Relaxed structures from a DFT study of SiIN(C(CH3)(NCH3))(CH3) adsorbed on Ni-terminated δ-Ni2Si(100) (axes b < a < c)

They can include metastable forms and reference structures, such as a clean host or a free molecule. Learned potentials proposed many of the starting structures, and made any amorphous part.

A slab (C4H9IN2Ni48Si25), relaxed in rev-vdW-DF2 with the first 32 atoms held:
89
Lattice="10.2355 0 0 -0.551 10.2207 0 0 0 25" pbc="T T F"
Ni 0.311 1.679 6
Ni 7.85 4.234 6
Ni 5.154 6.789 6
Ni 2.457 9.344 6
Ni 4.737 0.949 6.646
Ni 2.041 3.504 6.646
Ni 9.58 6.059 6.646
Ni 6.883 8.614 6.646
Si 9.008 0.055 6.872
Si 6.311 2.61 6.872
Si 3.615 5.165 6.872
Si 0.918 7.72 6.872
Si 2.542 1.332 7.232
Si -0.155 3.887 7.232
Si 7.384 6.443 7.232
Si 4.687 8.998 7.232
Ni 8.507 2.226 7.459
Ni 5.81 4.782 7.459
Ni 3.114 7.337 7.459
Ni 0.417 9.892 7.459
Ni 6.777 0.401 8.104
Ni 4.081 2.956 8.104
Ni 1.384 5.511 8.104
Ni 8.923 8.067 8.104
Ni 0.762 2.154 8.508
Ni 8.3 4.709 8.508
Ni 5.604 7.264 8.508
Ni 2.907 9.819 8.508
Ni 9.268 0.329 9.154
Ni 6.571 2.884 9.154
Ni 3.874 5.439 9.154
Ni 1.178 7.994 9.154
Si 4.985 1.23 9.335
Si 9.84 6.337 9.338
Si 7.145 8.883 9.325
Si 2.302 3.775 9.365
Si 8.742 2.458 9.789
Si 6.038 5.022 9.782
Si 3.334 7.576 9.79
Si 0.648 10.132 9.784
Ni 2.767 1.58 9.946
Ni 0.08 4.136 9.912
Ni 7.624 6.694 9.921
Ni 4.915 9.256 9.912
Ni 7.178 0.836 10.537
Ni 1.804 5.941 10.534
Ni 4.48 3.406 10.587
Ni 9.38 8.537 10.564
Ni 0.382 1.697 11.033
Ni 7.884 4.264 11.037
Ni 5.18 6.812 11.036
Ni 2.464 9.383 11.036
Ni 6.866 8.59 11.547
Ni 4.635 0.923 11.589
Ni 2.02 3.473 11.617
Ni 9.549 6.041 11.56
Si 6.31 2.566 12.06
Ni 8.51 2.174 12.21
Si -0.18 3.886 12.227
Ni 5.781 4.764 12.235
Si 7.357 6.42 12.248
Ni 3.073 7.312 12.228
Si 4.689 8.933 12.195
Si 8.391 10.176 12.222
Si 3.531 5.109 12.252
Si 0.837 7.635 12.264
Ni 0.387 9.844 12.339
Si 2.478 1.373 12.382
Ni 6.733 0.35 12.92
Ni 1.327 5.484 12.904
Ni 8.861 8 12.91
Ni 4.118 2.913 13.009
Si 4.906 0.958 13.952
N 1.781 0.709 14.054
H 0.344 2.242 14.101
C 0.721 1.458 14.767
N 3.227 9.958 14.787
C 1.902 10.044 14.852
H 10.102 0.819 15.032
H 3.585 7.923 15.293
H 4.993 9.007 15.383
I 4.349 3.116 15.564
C 3.917 8.931 15.585
H 0.065 9.233 15.626
H 1.146 1.933 15.665
H 1.446 8.121 15.66
C 1.143 9.17 15.803
H 3.743 9.088 16.661
H 1.359 9.439 16.85

A slab (C4H9IN2Ni48Si25), relaxed in rev-vdW-DF2 with the first 32 atoms held:
89
Lattice="10.2355 0 0 -0.551 10.2207 0 0 0 25" pbc="T T F"
Ni 0.311 1.679 6
Ni 7.85 4.234 6
Ni 5.154 6.789 6
Ni 2.457 9.344 6
Ni 4.737 0.949 6.646
Ni 2.041 3.504 6.646
Ni 9.58 6.059 6.646
Ni 6.883 8.614 6.646
Si 9.008 0.055 6.872
Si 6.311 2.61 6.872
Si 3.615 5.165 6.872
Si 0.918 7.72 6.872
Si 2.542 1.332 7.232
Si -0.155 3.887 7.232
Si 7.384 6.443 7.232
Si 4.687 8.998 7.232
Ni 8.507 2.226 7.459
Ni 5.81 4.782 7.459
Ni 3.114 7.337 7.459
Ni 0.417 9.892 7.459
Ni 6.777 0.401 8.104
Ni 4.081 2.956 8.104
Ni 1.384 5.511 8.104
Ni 8.923 8.067 8.104
Ni 0.762 2.154 8.508
Ni 8.3 4.709 8.508
Ni 5.604 7.264 8.508
Ni 2.907 9.819 8.508
Ni 9.268 0.329 9.154
Ni 6.571 2.884 9.154
Ni 3.874 5.439 9.154
Ni 1.178 7.994 9.154
Si 4.99 1.235 9.3
Si 2.293 3.787 9.347
Si 9.843 6.318 9.337
Si 7.144 8.88 9.327
Si 8.74 2.474 9.732
Si 6.047 5.025 9.795
Si 3.354 7.576 9.784
Si 0.657 10.138 9.776
Ni 2.773 1.592 9.906
Ni 0.075 4.131 9.942
Ni 7.616 6.693 9.948
Ni 4.943 9.274 9.873
Ni 4.481 3.429 10.53
Ni 1.816 5.957 10.537
Ni 9.371 8.461 10.518
Ni 7.202 0.916 10.695
Ni 0.296 1.727 11.042
Ni 2.512 9.383 11.036
Ni 7.878 4.134 11.098
Ni 5.214 6.854 11.056
Ni 4.719 0.955 11.521
Ni 2.004 3.48 11.578
Ni 9.544 6.011 11.566
Ni 6.837 8.673 11.609
Si 9.069 0.033 11.84
Si 4.61 8.987 12.133
Si 2.509 1.326 12.22
Si 6.243 2.583 12.161
Ni 5.762 4.786 12.236
Si 7.385 6.394 12.25
Ni 3.09 7.292 12.243
Ni 0.44 9.835 12.221
Si -0.198 3.841 12.266
Si 3.525 5.081 12.318
Si 0.861 7.609 12.255
Ni 8.475 2.13 12.563
Ni 4.047 2.914 12.88
Ni 1.325 5.45 12.911
Ni 8.899 8.02 12.899
Ni 6.48 0.31 13.256
Si 7.269 8.879 14
H 4.617 1.83 14.879
N 4.871 10.12 14.867
H 3.391 0.541 15.009
I 8.428 1.455 15.02
N 6.143 8.239 15.23
C 4.403 0.844 15.326
H 7.363 6.58 15.544
C 5.059 9.008 15.544
H 5.626 6.206 15.579
C 6.384 6.95 15.878
H 4.424 0.968 16.42
H 3.94 7.472 16.523
C 4.148 8.544 16.642
H 3.194 9.079 16.629
H 6.403 7.039 16.975
H 4.618 8.684 17.63

A slab (C4H9IN2Ni48Si25), relaxed in rev-vdW-DF2 with the first 32 atoms held:
89
Lattice="10.2355 0 0 -0.551 10.2207 0 0 0 25" pbc="T T F"
Ni 0.311 1.679 6
Ni 7.85 4.234 6
Ni 5.154 6.789 6
Ni 2.457 9.344 6
Ni 4.737 0.949 6.646
Ni 2.041 3.504 6.646
Ni 9.58 6.059 6.646
Ni 6.883 8.614 6.646
Si 9.008 0.055 6.872
Si 6.311 2.61 6.872
Si 3.615 5.165 6.872
Si 0.918 7.72 6.872
Si 2.542 1.332 7.232
Si -0.155 3.887 7.232
Si 7.384 6.443 7.232
Si 4.687 8.998 7.232
Ni 8.507 2.226 7.459
Ni 5.81 4.782 7.459
Ni 3.114 7.337 7.459
Ni 0.417 9.892 7.459
Ni 6.777 0.401 8.104
Ni 4.081 2.956 8.104
Ni 1.384 5.511 8.104
Ni 8.923 8.067 8.104
Ni 0.762 2.154 8.508
Ni 8.3 4.709 8.508
Ni 5.604 7.264 8.508
Ni 2.907 9.819 8.508
Ni 9.268 0.329 9.154
Ni 6.571 2.884 9.154
Ni 3.874 5.439 9.154
Ni 1.178 7.994 9.154
Si 7.118 8.87 9.239
Si 4.981 1.234 9.357
Si 2.302 3.781 9.371
Si 9.859 6.314 9.363
Si 8.749 2.493 9.747
Si 6.049 5.012 9.806
Si 3.327 7.588 9.807
Si 0.667 10.134 9.757
Ni 7.635 6.68 9.876
Ni 4.904 9.255 9.912
Ni 2.785 1.586 9.954
Ni 0.087 4.136 9.971
Ni 4.495 3.413 10.543
Ni 1.816 5.946 10.543
Ni 7.125 0.952 10.567
Ni 9.448 8.423 10.602
Ni 0.373 1.72 10.985
Ni 7.91 4.178 11.106
Ni 5.148 6.794 11.068
Ni 2.403 9.397 11.108
Ni 6.821 8.543 11.44
Ni 4.745 0.907 11.613
Ni 2.03 3.488 11.609
Ni 9.544 6.064 11.62
Si 8.394 10.207 11.572
Ni 5.802 4.734 12.25
Si 7.363 6.427 12.161
Si 4.671 8.972 12.244
Si 2.535 1.319 12.292
Si 6.302 2.505 12.301
Si -0.164 3.873 12.319
Si 3.559 5.102 12.315
Ni 3.055 7.322 12.25
Ni 8.587 2.105 12.405
Si 0.8 7.696 12.353
Ni 0.3 9.946 12.409
Ni 6.883 0.256 12.941
Ni 4.08 2.913 12.904
Ni 1.349 5.5 12.905
Ni 8.769 8.258 13.037
Si 9.359 0.491 13.903
N 8.014 7.99 14.795
N 7.249 10.187 14.836
H 9.035 6.178 14.995
H 7.276 6.027 15.185
H 7.468 1.991 15.279
C 8.147 6.666 15.414
C 7.244 8.883 15.352
C 7.228 1.015 15.721
H 6.134 0.929 15.77
I 0.585 1.242 15.873
H 5.37 9.088 16.367
H 8.267 6.74 16.505
C 6.333 8.579 16.504
H 6.142 7.504 16.583
H 7.662 0.971 16.731
H 6.761 8.928 17.458

A slab (C4H9IN2Ni48Si25), relaxed in rev-vdW-DF2 with the first 32 atoms held:
89
Lattice="10.2355 0 0 -0.551 10.2207 0 0 0 25" pbc="T T F"
Ni 0.311 1.679 6
Ni 7.85 4.234 6
Ni 5.154 6.789 6
Ni 2.457 9.344 6
Ni 4.737 0.949 6.646
Ni 2.041 3.504 6.646
Ni 9.58 6.059 6.646
Ni 6.883 8.614 6.646
Si 9.008 0.055 6.872
Si 6.311 2.61 6.872
Si 3.615 5.165 6.872
Si 0.918 7.72 6.872
Si 2.542 1.332 7.232
Si -0.155 3.887 7.232
Si 7.384 6.443 7.232
Si 4.687 8.998 7.232
Ni 8.507 2.226 7.459
Ni 5.81 4.782 7.459
Ni 3.114 7.337 7.459
Ni 0.417 9.892 7.459
Ni 6.777 0.401 8.104
Ni 4.081 2.956 8.104
Ni 1.384 5.511 8.104
Ni 8.923 8.067 8.104
Ni 0.762 2.154 8.508
Ni 8.3 4.709 8.508
Ni 5.604 7.264 8.508
Ni 2.907 9.819 8.508
Ni 9.268 0.329 9.154
Ni 6.571 2.884 9.154
Ni 3.874 5.439 9.154
Ni 1.178 7.994 9.154
Si 7.126 8.863 9.24
Si 4.976 1.242 9.363
Si 2.304 3.779 9.371
Si 9.851 6.318 9.357
Si 0.67 10.148 9.747
Si 8.736 2.489 9.757
Si 6.05 5.008 9.807
Si 3.331 7.587 9.806
Ni 7.63 6.673 9.912
Ni 4.911 9.261 9.877
Ni 2.777 1.587 9.972
Ni 0.085 4.144 9.954
Ni 4.491 3.411 10.544
Ni 1.818 5.95 10.543
Ni 7.105 0.944 10.602
Ni 9.454 8.444 10.567
Ni 0.349 1.743 10.984
Ni 7.906 4.184 11.107
Ni 5.159 6.784 11.068
Ni 2.398 9.401 11.105
Ni 6.815 8.548 11.441
Ni 4.745 0.913 11.621
Ni 2.026 3.493 11.609
Ni 9.538 6.065 11.613
Si 8.392 10.208 11.572
Si 7.359 6.425 12.245
Ni 3.067 7.326 12.25
Si 4.674 8.976 12.162
Si 2.529 1.323 12.319
Si -0.167 3.881 12.292
Ni 5.8 4.722 12.251
Si 3.555 5.106 12.316
Si 0.814 7.705 12.3
Ni 8.567 2.113 12.408
Si 6.294 2.491 12.353
Ni 0.293 9.966 12.404
Ni 4.072 2.921 12.905
Ni 1.341 5.509 12.904
Ni 8.773 8.165 12.941
Ni 6.978 0.258 13.038
Si 9.428 0.432 13.902
N 8.438 9.067 14.835
N 6.203 9.711 14.796
H 4.89 0.412 14.997
H 4.282 8.868 15.186
H 0.243 8.847 15.277
C 7.137 8.992 15.353
C 4.874 9.772 15.415
C 9.518 8.553 15.719
H 9.493 7.456 15.767
I 10.096 1.932 15.874
H 7.449 7.139 16.381
C 6.885 8.072 16.511
H 4.941 9.896 16.507
H 5.823 7.821 16.591
H 9.449 8.982 16.73
H 7.209 8.525 17.462

A slab (C4H9IN2Ni48Si25), relaxed in rev-vdW-DF2 with the first 32 atoms held:
89
Lattice="10.2355 0 0 -0.551 10.2207 0 0 0 25" pbc="T T F"
Ni 0.311 1.679 6
Ni 7.85 4.234 6
Ni 5.154 6.789 6
Ni 2.457 9.344 6
Ni 4.737 0.949 6.646
Ni 2.041 3.504 6.646
Ni 9.58 6.059 6.646
Ni 6.883 8.614 6.646
Si 9.008 0.055 6.872
Si 6.311 2.61 6.872
Si 3.615 5.165 6.872
Si 0.918 7.72 6.872
Si 2.542 1.332 7.232
Si -0.155 3.887 7.232
Si 7.384 6.443 7.232
Si 4.687 8.998 7.232
Ni 8.507 2.226 7.459
Ni 5.81 4.782 7.459
Ni 3.114 7.337 7.459
Ni 0.417 9.892 7.459
Ni 6.777 0.401 8.104
Ni 4.081 2.956 8.104
Ni 1.384 5.511 8.104
Ni 8.923 8.067 8.104
Ni 0.762 2.154 8.508
Ni 8.3 4.709 8.508
Ni 5.604 7.264 8.508
Ni 2.907 9.819 8.508
Ni 9.268 0.329 9.154
Ni 6.571 2.884 9.154
Ni 3.874 5.439 9.154
Ni 1.178 7.994 9.154
Si 4.995 1.218 9.315
Si 2.294 3.778 9.31
Si 9.834 6.336 9.346
Si 7.145 8.882 9.344
Si 8.738 2.468 9.788
Si 6.037 5.017 9.779
Si 3.339 7.583 9.783
Si 0.646 10.124 9.793
Ni 2.775 1.579 9.905
Ni 0.076 4.138 9.918
Ni 7.617 6.685 9.938
Ni 4.921 9.252 9.932
Ni 7.207 0.835 10.516
Ni 1.789 5.975 10.539
Ni 9.349 8.505 10.54
Ni 4.484 3.386 10.601
Ni 0.343 1.707 11.043
Ni 7.889 4.267 11.048
Ni 5.193 6.829 11.036
Ni 2.502 9.386 11.062
Ni 4.71 0.958 11.55
Ni 2.011 3.468 11.53
Ni 9.566 6.037 11.58
Ni 6.874 8.601 11.573
Si 6.3 2.591 12.064
Si 3.543 5.105 12.069
Si 2.498 1.315 12.219
Ni 8.501 2.18 12.248
Si -0.173 3.866 12.247
Ni 5.778 4.778 12.23
Ni 3.094 7.313 12.242
Si 4.687 8.959 12.237
Ni 0.391 9.853 12.238
Si 7.376 6.427 12.266
Si 0.855 7.642 12.303
Si 8.394 10.19 12.297
Ni 6.715 0.379 12.891
Ni 1.367 5.46 12.891
Ni 8.893 8.018 12.912
Ni 4.005 2.856 13.058
Si 5.227 1.307 14.204
H 2.272 5.002 14.685
N 3.775 3.517 14.88
H 1.701 3.342 15.066
C 2.496 4.071 15.278
N 5.749 2.537 15.438
H 7.609 1.656 15.7
C 4.768 3.414 15.75
I 3.166 10.07 15.699
C 6.983 2.406 16.202
H 7.545 3.353 16.217
H 2.448 4.341 16.342
C 4.837 4.186 17.033
H 4.258 5.114 16.98
H 6.799 2.071 17.237
H 5.878 4.444 17.259
H 4.46 3.576 17.871
